Relaxed crystal structures

PbB2O4 (R3c), relaxed in r2SCAN:
{"group": "R3c", "cell": {"a": 12.264, "c": 12.271}, "sites": [["Pb", "18b", 0.3419, -0.0037, 0], ["B", "18b", 0.125, 0.0199, 0.1484], ["B", "18b", 0.1322, 0.0831, 0.392], ["O", "18b", 0.2424, 0.0421, 0.1505], ["O", "18b", 0.8797, 0.9805, 0.148], ["O", "18b", 0.2563, 0.1579, 0.3894], ["O", "18b", 0.8719, 0.9198, 0.3931]]}

PbB2O4 (Ama2), relaxed in r2SCAN:
{"group": "Ama2", "cell": {"a": 7.713, "b": 7.801, "c": 4.637}, "sites": [["Pb", "4b", 0.25, -0.0021, 0.06], ["B", "8c", 0.0564, 0.3342, 0.0574], ["O", "4a", 0, 0, 0.4448], ["O", "4b", 0.25, 0.3348, 0.1233], ["O", "8c", 0.0314, 0.1988, 0.8372]]}

PbB2O4 (Pccn), relaxed in r2SCAN:
{"group": "Pccn", "cell": {"a": 9.154, "b": 14.611, "c": 5.062}, "sites": [["Pb", "8e", 0.3995, 0.1422, 0.1233], ["B", "8e", 0.5565, 0.1476, 0.6262], ["B", "8e", 0.7483, 0.0615, 0.3751], ["O", "8e", 0.426, 0.1924, 0.6285], ["O", "8e", 0.7411, 1.0088, 0.125], ["O", "8e", 0.6172, 0.122, 0.3908], ["O", "8e", 0.8809, 0.1221, 0.36]]}

PbB2O4 (P2/c), relaxed in r2SCAN:
{"group": "P2/n", "cell": {"a": 14.53, "b": 5.056, "c": 9.209, "beta": 92.52}, "sites": [["Pb", "4g", 0.1451, 0.1235, 0.3908], ["Pb", "4g", 0.1371, 0.6236, 0.0876], ["B", "4g", 0.1556, 0.6252, 0.5487], ["B", "4g", 0.1399, 0.1269, 0.9324], ["B", "4g", 0.0607, 0.3754, 0.7239], ["B", "4g", 0.0628, 0.8745, 0.7272], ["O", "4g", 0.2026, 0.6259, 0.4234], ["O", "4g", 0.181, 0.1304, 0.0676], ["O", "4g", 0.0095, 0.123, 0.7068], ["O", "4g", 0.0083, 0.6267, 0.7241], ["O", "4g", 0.1279, 0.3903, 0.6057], ["O", "4g", 0.117, 0.8904, 0.8683], ["O", "4g", 0.1149, 0.3608, 0.8668], ["O", "4g", 0.1302, 0.8596, 0.6085]]}

PbB2O4 (P21/c), relaxed in r2SCAN:
{"group": "P2_1/c", "cell": {"a": 5.485, "b": 11.537, "c": 4.909, "beta": 107.1}, "sites": [["Pb", "4e", 0.1906, 0.1019, 0.3282], ["B", "4e", 0.2814, 0.7317, 0.795], ["B", "4e", 0.4664, 0.5841, 0.5483], ["O", "4e", 0.1276, 0.7418, 0.9952], ["O", "4e", 0.2973, 0.0113, 0.8811], ["O", "4e", 0.3884, 0.614, 0.7981], ["O", "4e", 0.4979, 0.6853, 0.3903]]}
